Relaxed crystal structures

KO2 (Immm), relaxed in r2SCAN:
{"group": "Immm", "cell": {"a": 3.689, "b": 4.07, "c": 6.714}, "sites": [["K", "2a", 0, 0, 0], ["O", "4i", 0, 0, 0.4007]]}

NaO2 (Pnma), relaxed in r2SCAN:
{"group": "Pnma", "cell": {"a": 11.138, "b": 3.294, "c": 4.351}, "sites": [["Na", "4c", 0.1254, 0.25, 0.2861], ["O", "4c", 0.9131, 0.25, 0.3187], ["O", "4c", 0.8323, 0.25, 0.0933]]}

LiTlO (Pnma), relaxed in r2SCAN:
{"group": "Pnma", "cell": {"a": 5.611, "b": 3.275, "c": 10.973}, "sites": [["Tl", "4c", 0.5755, 0.25, 0.8582], ["Li", "4c", 0.9071, 0.25, 1.0605], ["O", "4c", 0.232, 0.25, -0.0002]]}

TeO2 (Pnma), relaxed in r2SCAN:
{"group": "Pnma", "cell": {"a": 8.533, "b": 4.025, "c": 5.142}, "sites": [["Te", "4c", 0.1014, 0.25, 0.2905], ["O", "4c", 0.4517, 0.25, 0.9057], ["O", "4c", 0.2836, 0.25, 0.4769]]}

NaO2 (Cmcm), relaxed in r2SCAN:
{"group": "Cmcm", "cell": {"a": 3.996, "b": 8.874, "c": 3.997}, "sites": [["Na", "4c", 0, 0.1308, 0.25], ["O", "8g", 0.1661, 0.3963, 0.25]]}
